Relaxed point defects in CuGaTe2 (I-42d)

Each is one defect in a periodic cell, named by the atoms that it adds and removes. Nearby atoms may have rearranged, and its site needn't be the most stable one. Unless it was free, the lattice is the bulk crystal's, which may come from another functional.

One Cu vacancy (Cu15Ga16Te32), relaxed in PBEsol:
63
Lattice="-11.9678 0 0 0 -11.9678 0 17.9518 17.9518 11.9544" pbc="T T T"
Cu -5.984 -11.968 -0.001
Ga -9.013 -9.002 0.038
Cu -5.984 -5.984 0
Cu 0 -5.984 0.001
Ga -2.954 -2.965 0.038
Te -1.352 -1.394 1.396
Te 1.352 1.394 1.396
Te -7.399 -7.48 1.492
Te -1.402 -7.499 1.49
Te -4.569 -4.488 1.492
Te 1.402 -4.469 1.49
Te -7.397 -1.497 1.495
Te -4.571 1.497 1.495
Cu -0.042 -2.933 2.935
Cu 0.042 2.933 2.935
Ga -2.977 -5.986 2.983
Ga 2.977 -5.982 2.983
Cu -5.987 -2.996 2.985
Ga -2.97 -0.045 2.954
Ga 2.97 0.045 2.954
Cu -5.98 2.996 2.985
Te -1.483 -4.379 4.468
Te 4.483 -4.404 4.485
Te -4.488 -1.592 4.482
Te 1.498 -1.579 4.461
Te -1.498 1.579 4.461
Te 4.488 1.592 4.482
Te -4.483 4.404 4.485
Te 1.483 4.379 4.468
Cu 2.981 -2.989 5.973
Ga 0 0 5.961
Ga 5.984 0 5.977
Cu -2.981 2.989 5.973
Cu 2.995 3.003 5.982
Ga 0 5.984 5.977
Ga 5.984 5.984 5.993
Cu 8.973 8.964 5.982
Te 1.58 1.501 7.469
Te 7.576 1.496 7.472
Te 4.405 4.486 7.493
Te 10.363 4.501 7.487
Te 1.605 7.467 7.487
Te 7.563 7.482 7.493
Te 4.392 10.472 7.472
Te 10.388 10.467 7.469
Ga 6.029 3.014 9
Ga 11.97 3.007 8.971
Cu 8.917 5.942 9.02
Cu 3.051 6.026 9.02
Ga 5.939 8.954 9
Ga 11.966 8.96 8.971
Cu 2.988 11.971 8.969
Cu 8.98 11.964 8.969
Te 13.483 4.582 10.465
Te 10.453 7.386 10.465
Te 7.481 10.555 10.46
Te 13.464 10.553 10.462
Te 4.487 13.381 10.46
Te 10.472 13.383 10.462
Te 7.378 4.632 10.558
Te 4.59 7.336 10.558
Ga 14.986 8.938 11.916
Ga 8.949 14.997 11.916
